Relaxed surfaces of NaTaN2 (R-3m)

Miller indices refer to the conventional cell with roughly a = 3.1 Å, c = 16.9 Å. A slab's termination, or an adsorbate's site, needn't be the most stable one. Unless it was free, the lattice is the bulk crystal's, which may come from another functional.

A (10-14) slab (14 N, 7 Na and 7 Ta atoms), relaxed in r2SCAN with the first 12 atoms held:
28
Lattice="3.1215 0 0 0 6.6888 0 0 0 28.9099" pbc="T T F"
N 0 0.486 12.004
Ta 1.561 1.888 12.178
Na 1.561 5.232 12.178
N 0 3.289 12.351
N 1.561 1.943 14.282
Na 0 0 14.455
Ta 0 3.344 14.455
N 1.561 4.746 14.628
N 0 3.4 16.559
Na 1.561 1.457 16.732
Ta 1.561 4.801 16.732
N 0 6.202 16.905
Na 1.561 2.301 7.38
N 0 4.311 7.483
N 0 0.366 7.82
Ta 1.561 5.506 7.808
N 1.561 5.672 9.737
Ta 0 0.536 9.813
Na 0 3.764 9.93
N 1.561 1.839 10.043
N 1.561 4.849 18.867
Na 0 2.925 18.98
Ta 0 6.153 19.097
N 1.561 1.017 19.173
Ta 1.561 1.182 21.102
N 0 6.323 21.09
N 0 2.378 21.427
Na 1.561 4.388 21.53

A (0001) slab (12 N, 6 Na and 6 Ta atoms), relaxed in r2SCAN with the first 10 atoms held:
24
Lattice="3.1215 0 0 0 5.4066 0 0 0 31.8037" pbc="T T F"
Na 0 1.802 13.085
Na 1.561 4.505 13.085
N 1.561 0.901 14.815
N 0 3.604 14.815
Ta 0 0 15.902
Ta 1.561 2.703 15.902
N 0 1.802 16.989
N 1.561 4.505 16.989
Na 1.561 0.901 18.719
Na 0 3.604 18.719
Na 0 0.057 7.718
N 0 1.78 9.189
N 1.561 4.518 9.154
Ta 0 3.493 10.121
Ta 1.561 0.86 10.387
N 1.561 2.706 11.32
N 0 0.021 11.387
N 0 5.385 20.417
N 1.561 2.701 20.484
Ta 1.561 4.547 21.417
Ta 0 1.914 21.682
N 1.561 0.889 22.65
N 0 3.627 22.615
Na 0 5.35 24.085

A (10-17) slab (28 N, 14 Na and 14 Ta atoms), relaxed in r2SCAN with the first 22 atoms held:
56
Lattice="6.243 0 0 -1.5607 8.4579 0 0 0 27.5064" pbc="T T F"
N 1.561 2.207 11.742
N 4.682 2.207 11.742
Ta 0 0.811 11.952
Ta 3.121 0.811 11.952
N 0 7.873 12.163
N 3.121 7.873 12.163
Na 1.561 6.048 12.853
Na 4.682 6.048 12.853
N 0 4.224 13.543
N 3.121 4.224 13.543
Ta 1.561 2.827 13.753
Ta 4.682 2.827 13.753
N 0 1.431 13.964
N 3.121 1.431 13.964
Na 0 8.064 14.654
Na 3.121 8.064 14.654
N 1.561 6.24 15.344
N 4.682 6.24 15.344
Ta 0 4.843 15.554
Ta 3.121 4.843 15.554
N 1.561 3.447 15.765
N 4.682 3.447 15.765
Na 4.682 8.016 7.285
N -0.021 6.567 8.193
N 3.142 6.565 8.192
N 0.011 3.855 8.618
N 3.112 3.862 8.635
Ta 1.563 5.131 8.589
Ta 4.684 5.095 8.633
Na 4.657 2.039 9.19
Na 1.584 2.053 9.19
N -0.001 0.196 9.863
N 3.122 0.194 9.921
Ta 0.009 7.333 10.032
Ta 3.111 7.333 10.034
N 1.561 5.825 10.392
N 4.685 5.809 10.426
Na 0.007 4.014 11.129
Na 3.116 4.022 11.135
Na -0.007 1.64 16.378
Na 3.127 1.633 16.372
N -0.003 8.303 17.081
N 3.121 8.288 17.115
Ta 1.571 6.78 17.473
Ta 4.674 6.78 17.475
N 0.001 5.458 17.644
N 3.121 5.461 17.586
Na 1.586 3.616 18.316
Na 4.659 3.601 18.317
Ta 4.68 0.523 18.918
Ta 1.559 0.559 18.873
N -0.011 1.799 18.888
N 3.131 1.792 18.871
N 1.54 7.548 19.314
N 4.703 7.546 19.313
Na 0 6.096 20.222
